Relaxed point defects in Y2W3O12 (Pbcn)

Each is one defect in a periodic cell, named by the atoms that it adds and removes. Nearby atoms may have rearranged, and its site needn't be the most stable one. Unless it was free, the lattice is the bulk crystal's, which may come from another functional.

One interstitial Fe atom (FeO48W12Y8, atomic moments summing to 2 μB), loosely relaxed in r2SCAN:
69
Lattice="0 10.0532 0 0 0 10.1561 14.0539 0 0" pbc="T T T"
Y 1.834 2.439 0.189
O 10.43 6.888 0.311
Y 5.422 7.575 0.299
O 10.847 1.846 0.449
O 13.704 1.9 0.731
O 7.549 6.9 0.684
O 9.026 4.403 0.889
O 12.369 9.418 1.055
W 9.075 6.153 1.205
O 13.225 6.166 1.347
W 12.138 1.098 1.441
O 7.899 1.3 1.367
O 1.212 4.05 1.723
O 5.863 9.297 1.685
O 2.537 1.176 1.943
O 4.779 6.42 2.119
W 7.023 0.287 2.539
Fe 14.04 2.527 2.531
W 14.044 5.146 2.539
O 9.294 6.429 2.951
O 11.52 1.164 3.142
O 12.802 4.054 3.333
O 8.18 9.297 3.4
W 1.903 1.113 3.638
O 6.159 1.321 3.703
O 0.826 6.136 3.744
W 4.976 6.151 3.869
O 1.657 9.437 4.023
O 4.981 4.403 4.198
O 0.355 1.959 4.339
O 6.52 6.858 4.395
O 3.198 1.845 4.636
O 3.632 6.927 4.746
Y 8.63 7.573 4.774
Y 12.215 2.447 4.889
O 10.198 3.247 5.265
Y 1.579 7.577 5.31
Y 5.238 2.505 5.357
O 10.679 8.254 5.356
O 7.359 3.262 5.819
O 13.535 8.242 5.817
O 8.89 5.729 6.021
O 12.044 0.657 6.17
W 8.92 3.968 6.278
W 11.988 8.938 6.344
O 7.867 8.842 6.442
O 13.085 3.785 6.497
O 1.107 5.833 6.697
O 5.832 0.838 6.772
O 2.328 8.588 7.152
O 4.744 3.618 7.254
W -0.001 4.785 7.615
W 7.029 9.878 7.616
O 9.288 3.628 7.986
O 11.719 8.565 8.062
O 8.238 0.831 8.455
O 12.948 5.82 8.55
O 0.949 3.755 8.721
O 6.182 8.852 8.793
W 2.065 8.941 8.875
W 5.128 3.96 8.959
O 2.033 0.659 9.059
O 5.201 5.721 9.212
O 6.681 3.23 9.41
O 0.508 8.259 9.393
Y 8.803 2.501 9.878
Y 12.474 7.574 9.914
O 3.367 8.239 9.86
O 3.843 3.26 9.977

One interstitial Fe atom (FeO48W12Y8, charge -2, atomic moments summing to 2 μB), loosely relaxed in r2SCAN:
69
Lattice="0 10.0532 0 0 0 10.1561 14.0539 0 0" pbc="T T T"
Y 5.578 7.428 0.223
O 10.697 1.875 0.31
Y 1.728 2.474 0.349
O 13.588 1.763 0.649
O 7.786 7.849 0.588
Fe 6.744 4.858 0.817
O 12.005 9.367 0.787
O 8.699 4.477 0.899
W 8.774 6.401 1.044
W 12.032 1.06 1.155
O 7.753 1.167 1.41
O 13.099 6.283 1.43
O 1.067 4.202 1.678
O 5.656 9.157 1.848
O 5.44 5.926 1.973
O 2.341 1.438 2.271
W 6.85 0.193 2.605
W 13.985 5.242 2.568
O 9.066 6.584 2.808
O 11.849 1.3 2.916
O 12.825 4.198 3.431
O 8.026 9.333 3.586
O 5.991 1.311 3.692
O 0.82 6.244 3.736
W 5.13 6.004 3.799
W 2.062 1.104 4.003
O 4.973 4.279 4.254
O 1.99 9.4 4.288
O 3.667 6.849 4.439
O 0.495 1.814 4.454
O 6.567 6.821 4.493
Y 12.415 2.44 4.777
Y 8.648 7.525 4.759
O 3.318 1.823 5.031
O 10.811 8.135 5.176
O 10.432 3.154 5.423
Y 1.786 7.458 5.402
Y 5.406 2.555 5.544
O 7.573 3.182 5.622
O 13.671 8.127 5.717
O 12.156 0.549 5.943
O 9.049 5.656 5.976
W 12.105 8.833 6.177
W 9.052 3.901 6.279
O 13.221 3.68 6.458
O 5.997 0.691 6.619
O 8.098 8.725 6.585
O 1.262 5.682 6.709
O 5.188 3.659 7.448
O 2.313 8.474 7.361
W 0.082 4.691 7.602
W 7.092 9.772 7.624
O 11.809 8.493 7.898
O 9.164 3.576 8.023
O 13.002 5.744 8.478
O 8.141 0.805 8.567
O 6.052 8.789 8.666
O 0.925 3.631 8.752
O 4.543 6.002 8.939
W 2.029 8.852 9.094
W 4.975 4.261 9.17
O 1.978 0.581 9.328
O 0.456 8.163 9.574
O 6.486 3.291 9.818
Y 12.268 7.413 9.827
Y 8.546 2.559 9.988
O 3.627 3.472 10.077
O 10.275 6.613 10.141
O 3.324 8.213 10.114

One interstitial Fe atom (FeO48W12Y8, charge -1, atomic moments summing to 1.1 μB), loosely relaxed in r2SCAN:
69
Lattice="0 10.0532 0 0 0 10.1561 14.0539 0 0" pbc="T T T"
Y 1.732 2.43 0.245
Y 5.438 7.544 0.274
O 10.49 6.904 0.387
O 10.847 1.859 0.531
O 7.593 6.927 0.638
O 13.609 2.024 0.721
O 9.035 4.419 0.853
O 12.469 9.411 1.12
W 9.095 6.161 1.204
O 13.386 6.153 1.258
O 7.898 1.259 1.365
W 12.14 1.079 1.554
O 5.867 9.253 1.678
O 2.582 1.12 1.88
O 1.307 4.03 1.874
O 4.815 6.402 2.111
W 7.027 0.243 2.535
Fe 14.007 2.452 2.497
W 0.013 5.132 2.539
O 9.24 6.403 2.963
O 11.406 1.087 3.214
O 12.758 4.03 3.193
O 8.183 9.253 3.394
W 1.86 1.14 3.549
O 6.158 1.267 3.702
O 0.687 6.164 3.817
W 4.957 6.17 3.872
O 1.537 9.483 4.018
O 5.008 4.429 4.23
O 0.466 2.178 4.331
O 6.462 6.93 4.435
O 3.208 1.867 4.538
O 3.562 6.925 4.682
Y 12.313 2.421 4.806
Y 8.619 7.548 4.799
Y 5.195 2.476 5.324
O 10.262 3.241 5.279
Y 1.518 7.627 5.288
O 10.628 8.264 5.442
O 7.396 3.176 5.748
O 13.487 8.225 5.892
O 8.846 5.679 5.998
O 12.071 0.669 6.17
W 8.933 3.912 6.25
O 7.853 8.845 6.439
W 11.958 8.964 6.402
O 13.11 3.817 6.472
O 1.124 5.875 6.713
O 5.815 0.833 6.772
O 2.356 8.641 7.104
O 4.798 3.58 7.254
W 14.045 4.827 7.607
W 7.025 9.887 7.614
O 9.257 3.586 7.974
O 11.702 8.648 8.136
O 8.239 0.831 8.453
O 12.92 5.879 8.506
O 0.916 3.812 8.75
O 6.191 8.849 8.79
W 2.101 8.964 8.837
W 5.123 3.906 8.978
O 2.022 0.672 9.055
O 5.213 5.673 9.232
O 0.561 8.247 9.349
O 6.66 3.168 9.477
O 3.422 8.252 9.8
Y 8.866 2.472 9.902
O 3.793 3.237 9.948
Y 12.534 7.615 9.948

One interstitial Fe atom (FeO48W12Y8, charge +1, atomic moments summing to 3 μB), relaxed in r2SCAN:
69
Lattice="0 10.0532 0 0 0 10.1561 14.0539 0 0" pbc="T T T"
Fe 7.009 5.036 0.001
O 10.783 1.821 0.236
O 10.335 6.83 0.21
Y 1.603 2.507 0.358
Y 5.24 7.682 0.385
O 13.626 1.656 0.74
O 7.439 6.909 0.691
O 8.819 4.376 0.805
O 11.984 9.328 0.969
W 12.04 1.03 1.23
W 9.038 6.157 1.186
O 7.947 1.257 1.375
O 13.156 6.328 1.381
O 1.113 4.243 1.682
O 5.806 9.367 1.696
O 2.315 1.41 2.185
O 4.738 6.444 2.174
W 14.005 5.281 2.545
W 7.028 0.289 2.551
O 11.765 1.382 2.948
O 9.303 6.407 2.913
O 12.821 4.25 3.382
O 8.138 9.256 3.415
O 6.198 1.367 3.687
O 0.834 6.279 3.721
W 2.009 1.093 3.912
W 4.984 6.121 3.914
O 4.996 4.363 4.188
O 1.904 9.39 4.175
O 0.474 1.851 4.382
O 6.55 6.8 4.405
Y 12.409 2.528 4.787
Y 8.658 7.543 4.795
O 3.331 1.775 4.895
O 3.685 6.865 4.868
O 10.335 3.195 5.318
O 10.687 8.287 5.284
Y 5.357 2.521 5.386
Y 1.611 7.533 5.393
O 7.467 3.261 5.77
O 13.546 8.209 5.796
O 12.121 0.67 6.004
O 9.02 5.698 5.988
W 9.031 3.941 6.265
W 12.011 8.967 6.266
O 13.186 3.784 6.458
O 7.814 8.694 6.494
O 5.882 0.811 6.769
O 1.204 5.808 6.795
O 2.246 8.679 7.232
O 4.702 3.653 7.267
W 0.019 4.78 7.634
W 6.986 9.772 7.633
O 9.266 3.618 8.007
O 11.704 8.648 7.992
O 8.212 0.689 8.488
O 12.918 5.822 8.5
O 0.867 3.733 8.797
O 6.06 8.808 8.805
W 1.973 9.033 8.95
W 4.974 3.905 8.993
O 2.029 0.736 9.208
O 5.19 5.688 9.373
O 0.385 8.412 9.442
O 6.577 3.158 9.477
Y 8.77 2.378 9.796
Y 12.414 7.555 9.823
O 3.227 8.24 9.945
O 3.688 3.225 9.978

One interstitial Fe atom (FeO48W12Y8, charge +3, atomic moments summing to 4.8 μB), loosely relaxed in r2SCAN:
69
Lattice="0 10.0532 0 0 0 10.1561 14.0539 0 0" pbc="T T T"
O 10.786 1.709 0.231
O 10.338 6.785 0.219
Y 5.38 7.317 0.216
Y 1.481 2.641 0.315
O 7.451 6.798 0.543
Fe 3.809 0.524 0.638
O 13.655 1.694 0.72
O 8.958 4.328 0.91
O 12.129 9.283 0.936
W 8.989 6.09 1.141
W 12.079 0.98 1.208
O 13.263 6.213 1.275
O 7.922 1.312 1.383
O 5.385 9.87 1.361
O 1.279 4.206 1.783
O 2.599 1.11 1.94
O 4.905 6.679 2.257
W 6.837 0.397 2.413
W 0.042 5.287 2.534
O 11.811 1.32 2.926
O 9.169 6.475 2.862
O 7.713 9.118 3.161
O 12.922 4.284 3.4
O 0.87 6.395 3.646
O 6.193 1.453 3.664
W 2.123 1.103 3.772
O 0.574 1.885 4.043
W 5.022 6.202 3.989
O 4.972 4.431 4.207
O 2.003 9.485 4.28
O 6.546 6.804 4.641
O 3.37 1.877 4.738
Y 12.413 2.528 4.735
Y 8.658 7.597 4.752
O 3.688 6.949 4.892
O 10.386 3.242 5.275
O 10.675 8.405 5.269
Y 5.429 2.617 5.442
Y 1.608 7.543 5.378
O 13.565 8.236 5.71
O 7.504 3.317 5.771
O 9.079 5.756 5.946
O 12.221 0.711 6.003
W 9.088 4.001 6.23
W 12.048 9.007 6.233
O 13.33 3.691 6.42
O 7.842 8.847 6.434
O 1.219 5.828 6.717
O 5.811 0.829 6.789
O 2.323 8.607 7.337
O 4.668 3.476 7.433
W 0.094 4.761 7.57
W 6.945 9.795 7.632
O 9.354 3.662 7.962
O 11.822 8.64 7.964
O 12.962 5.752 8.439
O 8.082 0.75 8.555
O 1.073 3.792 8.734
O 6.022 8.728 8.754
W 2.007 8.987 9.018
W 4.971 3.619 9.159
O 2.064 0.71 9.321
O 6.641 3.224 9.458
O 0.5 8.264 9.526
O 4.689 5.319 9.626
Y 8.829 2.498 9.78
Y 12.345 7.463 9.794
O 3.93 2.397 10.122
O 3.412 8.609 10.154

One interstitial Co atom (CoO48W12Y8, charge +3, atomic moments summing to 3.9 μB), loosely relaxed in r2SCAN:
69
Lattice="0 10.0532 0 0 0 10.1561 14.0539 0 0" pbc="T T T"
Y 1.781 2.528 0.243
O 10.406 6.709 0.325
Y 5.448 7.576 0.379
O 13.654 1.782 0.739
O 7.588 6.478 0.737
O 11.988 9.488 0.848
W 12.031 1.184 0.975
W 9.166 5.998 1.349
O 9.379 4.114 1.4
O 13.222 6.34 1.418
O 6.427 9.466 1.451
O 1.182 4.227 1.614
O 8.522 1.626 1.789
O 2.306 1.316 2.084
O 4.893 6.637 2.308
W 0.033 5.244 2.518
W 7.306 0.423 2.597
O 11.349 1.73 2.641
Co 9.794 2.768 2.64
O 9.339 6.601 2.988
O 12.872 4.173 3.3
O 6.192 1.332 3.611
O 8.252 9.417 3.633
O 0.891 6.19 3.747
W 1.988 0.987 3.798
W 5.054 6.157 4.018
O 1.99 9.297 4.102
O 0.375 1.653 4.217
O 5.05 4.378 4.166
O 10.1 3.188 4.463
O 6.606 6.809 4.612
Y 12.514 2.507 4.733
O 3.245 1.76 4.804
Y 8.67 7.595 4.942
O 3.72 6.837 4.964
Y 5.214 2.516 5.373
Y 1.641 7.495 5.433
O 10.754 8.116 5.43
O 7.414 3.266 5.528
O 13.615 8.368 5.736
O 11.92 0.69 5.844
W 9.028 3.807 5.886
O 9.045 5.556 5.883
W 12.052 9.001 6.27
O 12.946 3.735 6.455
O 7.995 8.844 6.62
O 1.012 5.729 6.724
O 5.957 0.862 6.76
O 4.95 3.69 7.267
O 2.29 8.507 7.345
O 9.444 3.246 7.524
W 13.928 4.71 7.614
W 6.993 9.823 7.706
O 11.897 8.751 8.027
O 12.835 5.766 8.538
O 0.782 3.651 8.716
O 6.029 8.747 8.719
O 8.086 0.719 8.78
W 5.169 4.008 9.003
W 2.076 8.923 9.061
O 2.015 0.642 9.235
O 5.121 5.751 9.306
O 6.789 3.404 9.531
Y 8.799 2.554 9.567
O 0.524 8.239 9.612
Y 12.486 7.541 9.849
O 3.864 3.215 9.909
O 10.92 1.919 9.96
O 3.417 8.268 10.046

One interstitial Co atom (CoO48W12Y8, charge +1, atomic moments summing to 2 μB), loosely relaxed in r2SCAN:
69
Lattice="0 10.0532 0 0 0 10.1561 14.0539 0 0" pbc="T T T"
O 10.816 1.813 0.227
Y 1.777 2.506 0.156
O 10.344 6.933 0.308
Y 5.401 7.567 0.335
O 7.483 6.819 0.74
O 12.31 9.474 0.837
O 9.055 4.378 0.898
O 13.656 2.02 0.969
W 12.098 1.132 1.241
W 9.044 6.128 1.226
O 13.116 6.215 1.349
O 7.914 1.307 1.375
O 1.234 4.256 1.609
O 5.845 9.326 1.676
O 2.169 1.477 2.213
O 4.728 6.435 2.165
W 7.031 0.285 2.534
W 14.04 5.239 2.493
Co 0.443 2.687 2.761
O 11.67 1.288 2.958
O 9.277 6.398 2.968
O 12.934 4.047 3.318
O 8.177 9.275 3.382
O 6.178 1.314 3.709
O 0.781 6.272 3.68
W 4.977 6.106 3.895
W 1.996 1.048 3.97
O 5.011 4.345 4.163
O 1.893 9.345 4.161
O 6.518 6.823 4.414
O 0.418 1.802 4.537
Y 12.217 2.463 4.841
O 3.646 6.826 4.839
Y 8.621 7.562 4.776
O 3.326 1.73 4.908
O 10.254 3.31 5.223
O 10.712 8.206 5.265
Y 5.391 2.523 5.405
Y 1.613 7.479 5.41
O 13.57 8.251 5.768
O 7.443 3.277 5.863
O 12.002 0.639 6.035
O 8.92 5.759 6.08
W 9.003 4 6.295
W 11.998 8.922 6.255
O 13.029 3.721 6.475
O 7.887 8.832 6.453
O 1.075 5.72 6.692
O 5.853 0.826 6.804
O 4.735 3.66 7.237
O 2.275 8.557 7.255
W 13.97 4.726 7.601
W 7.034 9.841 7.64
O 9.382 3.624 7.988
O 11.716 8.569 7.975
O 8.221 0.807 8.488
O 12.858 5.78 8.496
O 0.823 3.679 8.726
O 6.173 8.81 8.805
W 5.078 3.974 8.951
W 2 8.887 8.982
O 1.888 0.602 9.236
O 5.099 5.725 9.238
O 6.652 3.28 9.384
O 0.484 8.114 9.481
Y 8.732 2.523 9.846
Y 12.373 7.535 9.831
O 3.798 3.21 9.944
O 3.33 8.236 9.956

One interstitial Co atom (CoO48W12Y8, charge -1), relaxed in r2SCAN:
69
Lattice="0 10.0532 0 0 0 10.1561 14.0539 0 0" pbc="T T T"
Y 1.719 2.435 0.28
Y 5.423 7.549 0.276
O 10.484 6.926 0.38
O 10.825 1.827 0.532
O 7.583 6.928 0.646
O 13.549 2.18 0.726
O 9.04 4.43 0.854
O 12.508 9.464 1.069
O 13.421 6.1 1.234
W 9.094 6.173 1.202
O 7.891 1.261 1.362
W 12.182 1.12 1.524
O 5.861 9.255 1.68
O 2.585 1.108 1.89
O 1.381 4.06 1.903
O 4.798 6.406 2.111
W 7.024 0.243 2.534
Co -0.001 2.453 2.541
W 14.052 5.063 2.534
O 9.248 6.416 2.96
O 11.462 1.113 3.187
O 12.674 4.052 3.162
O 8.183 9.253 3.392
W 1.866 1.118 3.554
O 6.164 1.268 3.704
O 0.627 6.097 3.837
W 4.952 6.158 3.868
O 1.53 9.466 4.015
O 5.012 4.417 4.214
O 0.509 2.194 4.352
O 6.462 6.916 4.427
O 3.229 1.822 4.543
O 3.555 6.897 4.693
Y 12.336 2.435 4.796
Y 8.619 7.548 4.798
Y 5.2 2.474 5.328
O 10.274 3.227 5.286
Y 1.5 7.588 5.274
O 10.626 8.264 5.455
O 7.402 3.181 5.756
O 13.489 8.231 5.878
O 8.863 5.676 5.989
O 12.069 0.672 6.162
W 8.946 3.911 6.251
O 7.852 8.845 6.439
W 11.964 8.965 6.405
O 13.113 3.809 6.481
O 1.126 5.868 6.723
O 5.815 0.832 6.778
O 2.319 8.646 7.087
O 4.787 3.583 7.256
W 14.048 4.819 7.617
W 7.026 9.886 7.617
O 9.266 3.594 7.978
O 11.729 8.645 8.141
O 8.239 0.833 8.454
O 12.92 5.874 8.508
O 0.924 3.809 8.759
O 6.195 8.848 8.794
W 2.083 8.97 8.822
W 5.108 3.907 8.981
O 1.99 0.677 9.063
O 5.189 5.673 9.241
O 0.555 8.243 9.351
O 6.652 3.179 9.476
O 3.416 8.264 9.774
Y 8.853 2.48 9.902
O 3.781 3.224 9.949
Y 12.547 7.594 9.957

One interstitial Co atom (CoO48W12Y8, atomic moments summing to 1.1 μB), loosely relaxed in r2SCAN:
69
Lattice="0 10.0532 0 0 0 10.1561 14.0539 0 0" pbc="T T T"
O 10.736 1.851 0.184
O 10.307 6.853 0.226
Y 5.309 7.553 0.322
Y 1.688 2.486 0.487
O 7.438 6.838 0.706
O 13.587 1.786 0.777
O 8.945 4.37 0.902
O 11.997 9.417 1.006
W 11.995 1.133 1.219
W 8.991 6.126 1.186
O 13.2 6.149 1.266
O 7.892 1.28 1.383
O 5.846 9.273 1.666
O 2.332 1.134 2.148
O 1.536 3.892 2.231
O 4.67 6.441 2.176
W 7.013 0.244 2.533
W 0.197 5.08 2.479
O 11.664 1.497 2.926
O 9.261 6.431 2.919
O 13.012 4.188 3.396
O 8.181 9.264 3.39
O 0.93 6.389 3.468
O 6.132 1.252 3.701
W 2.027 1.031 3.9
W 4.972 6.099 3.898
O 5.128 4.344 4.141
O 0.447 1.731 4.321
O 2.006 9.356 4.307
O 6.49 6.884 4.385
O 3.315 1.836 4.831
Y 12.433 2.509 4.773
Y 8.613 7.541 4.771
O 3.645 6.732 4.901
O 10.397 3.243 5.32
Y 1.586 7.452 5.34
O 10.651 8.236 5.345
Y 5.367 2.502 5.385
O 7.521 3.126 5.735
O 13.505 8.073 5.762
O 12.159 0.599 5.913
O 8.914 5.667 5.961
W 9.031 3.913 6.245
W 12.017 8.913 6.258
O 7.846 8.792 6.456
O 13.157 3.619 6.625
O 1.167 5.686 6.727
O 5.809 0.795 6.788
O 4.758 3.649 7.228
O 2.1 8.61 7.253
W 6.985 9.812 7.631
W 14.024 4.775 7.657
O 9.279 3.623 7.983
O 11.756 8.686 8.007
O 8.162 0.783 8.489
O 12.854 5.914 8.455
O 6.121 8.779 8.79
W 4.992 3.939 8.97
W 1.938 9.005 8.982
O 0.781 3.885 9.088
O 1.934 0.717 9.226
O 5.025 5.693 9.268
O 6.536 3.223 9.481
O 0.392 8.343 9.566
Y 8.657 2.514 9.842
O 3.662 3.205 9.899
Y 12.331 7.632 9.901
O 3.278 8.266 9.898
Co 13.847 5.074 10.134

One interstitial Co atom (CoO48W12Y8, charge +2, atomic moments summing to 2.9 μB), loosely relaxed in r2SCAN:
69
Lattice="0 10.0532 0 0 0 10.1561 14.0539 0 0" pbc="T T T"
Y 1.736 2.524 0.251
O 10.418 6.693 0.301
Y 5.478 7.562 0.357
O 13.64 1.786 0.747
O 7.583 6.491 0.692
O 12.003 9.469 0.9
W 12.017 1.177 1.023
O 9.328 4.122 1.3
W 9.158 5.976 1.307
O 13.233 6.346 1.423
O 6.399 9.443 1.433
O 1.202 4.244 1.617
O 8.45 1.6 1.721
O 2.289 1.334 2.102
O 4.892 6.637 2.294
W 0.062 5.267 2.526
W 7.306 0.407 2.562
O 11.412 1.733 2.676
Co 9.765 2.776 2.67
O 9.333 6.545 2.965
O 12.924 4.214 3.348
O 6.201 1.313 3.605
O 8.284 9.401 3.581
O 0.942 6.234 3.725
W 1.985 1.015 3.822
W 5.062 6.165 4.005
O 1.995 9.323 4.135
O 5.057 4.387 4.156
O 0.379 1.679 4.251
O 10.129 3.165 4.588
O 6.612 6.819 4.594
Y 12.461 2.515 4.716
O 3.254 1.792 4.81
Y 8.698 7.586 4.892
O 3.732 6.845 4.961
Y 5.264 2.508 5.346
Y 1.654 7.503 5.439
O 10.77 8.137 5.421
O 7.422 3.277 5.558
O 13.63 8.363 5.757
O 11.952 0.693 5.879
W 9.039 3.825 5.936
O 9.062 5.584 5.895
W 12.065 9.004 6.283
O 12.938 3.748 6.456
O 8.005 8.841 6.578
O 5.942 0.838 6.739
O 1.012 5.73 6.713
O 4.91 3.665 7.246
O 2.304 8.506 7.356
O 9.427 3.292 7.594
W 13.919 4.721 7.609
W 7 9.81 7.674
O 11.896 8.75 8.039
O 12.841 5.792 8.533
O 8.077 0.716 8.743
O 0.769 3.657 8.713
O 6.045 8.718 8.685
W 5.131 3.986 8.982
W 2.082 8.917 9.072
O 2.013 0.634 9.249
O 5.102 5.733 9.286
O 6.735 3.362 9.507
Y 8.781 2.546 9.636
O 0.532 8.228 9.617
O 3.814 3.21 9.891
Y 12.471 7.555 9.873
O 10.893 1.876 9.995
O 3.426 8.262 10.052
